Relaxed structures from a DFT study of Si on Ta's site in TaC (Fm-3m)

They can include metastable forms and reference structures, such as a clean host or a free molecule. Learned potentials proposed many of the starting structures, and made any amorphous part.

A periodic cell (C64SiTa63), relaxed in PBEsol:
128
Lattice="0 8.8778 8.8778 8.8778 0 8.8778 8.8778 8.8778 0" pbc="T T T"
C 8.876 8.879 2.093
Ta 2.217 0.001 2.22
C 2.217 2.22 2.219
Ta 4.431 2.217 2.215
C 4.437 4.44 2.217
Ta 6.66 4.446 2.215
C 6.656 6.66 2.219
Ta 8.876 6.659 2.22
Ta 4.437 0.002 4.439
C 4.437 2.219 4.438
Ta 6.66 2.217 4.444
C 2.216 4.44 4.438
Ta 4.437 4.44 4.438
C 6.658 4.44 4.438
Ta 8.876 4.44 4.438
C 4.437 6.661 4.438
Ta 6.66 6.664 4.433
C 8.876 6.666 4.441
Ta 11.091 6.664 4.433
C 6.662 8.879 4.44
Ta 8.876 8.879 4.432
C 11.089 8.879 4.44
C 8.876 11.093 4.441
Ta 11.091 11.095 4.433
Ta 6.655 0.001 6.657
C 6.657 2.221 6.658
Ta 8.876 2.222 6.657
C 4.437 4.44 6.659
Ta 6.661 4.435 6.662
C 8.876 4.443 6.663
Ta 11.091 4.435 6.662
C 2.217 6.66 6.658
Ta 4.431 6.664 6.662
C 6.651 6.655 6.653
Ta 8.875 6.66 6.658
C 11.1 6.655 6.653
Ta 13.32 6.664 6.662
C 4.439 8.879 6.663
Ta 6.657 8.879 6.659
C 8.876 8.879 6.652
Ta 11.095 8.88 6.657
C 13.312 8.879 6.664
C 6.651 11.104 6.653
Ta 8.876 11.098 6.658
C 11.1 11.104 6.653
Ta 13.32 11.095 6.662
Ta 6.66 13.324 6.662
C 8.876 13.316 6.663
Ta 11.091 13.323 6.662
Si 8.877 0.001 8.877
C 8.876 2.094 8.877
Ta 6.655 2.221 8.878
Ta 11.096 2.222 8.877
Ta 4.437 4.44 8.877
C 6.662 4.443 8.877
Ta 8.876 4.434 8.877
C 11.089 4.443 8.877
Ta 13.314 4.441 8.877
Ta 2.218 6.659 8.878
C 4.439 6.666 8.877
Ta 6.657 6.66 8.877
C 8.876 6.655 8.878
Ta 11.096 6.659 8.877
C 13.312 6.666 8.877
Ta 15.533 6.659 8.878
C 2.092 8.879 8.877
Ta 4.43 8.879 8.877
C 6.65 8.879 8.877
Ta 8.874 8.88 8.876
C 11.1 8.879 8.878
Ta 13.322 8.88 8.877
C 15.662 8.879 8.877
C 4.439 11.093 8.877
Ta 6.656 11.098 8.877
C 8.876 11.104 8.878
Ta 11.096 11.099 8.877
C 13.312 11.093 8.877
C 6.662 13.316 8.877
Ta 8.876 13.325 8.877
C 11.089 13.316 8.877
C 8.876 15.664 8.877
Ta 8.876 2.222 11.097
Ta 6.66 4.435 11.093
C 8.876 4.442 11.091
Ta 11.091 4.435 11.093
Ta 4.431 6.664 11.092
C 6.651 6.655 11.102
Ta 8.876 6.659 11.097
C 11.1 6.655 11.102
Ta 13.319 6.664 11.093
C 4.439 8.879 11.091
Ta 6.657 8.879 11.096
C 8.876 8.879 11.102
Ta 11.096 8.879 11.098
C 13.312 8.879 11.091
Ta 15.533 8.879 11.097
C 6.651 11.104 11.102
Ta 8.875 11.099 11.097
C 11.1 11.104 11.102
Ta 13.32 11.095 11.093
C 15.534 11.098 11.096
C 8.876 13.316 11.091
Ta 11.091 13.324 11.092
C 13.315 13.318 11.095
C 11.095 15.538 11.097
Ta 8.875 4.44 13.316
Ta 6.66 6.664 13.322
C 8.876 6.665 13.314
Ta 11.091 6.664 13.322
C 6.662 8.879 13.314
Ta 8.876 8.879 13.323
C 11.089 8.879 13.314
Ta 13.314 8.879 13.316
C 8.876 11.093 13.314
Ta 11.091 11.095 13.321
C 13.315 11.097 13.316
Ta 15.538 11.095 13.311
C 11.093 13.318 13.316
Ta 13.315 13.318 13.316
C 15.536 13.318 13.316
C 13.315 15.539 13.316
Ta 8.876 6.659 15.534
Ta 11.095 8.879 15.534
C 11.095 11.098 15.536
Ta 13.309 11.095 15.54
C 13.315 13.318 15.537
C 15.534 15.538 15.536
C 8.876 8.879 15.662
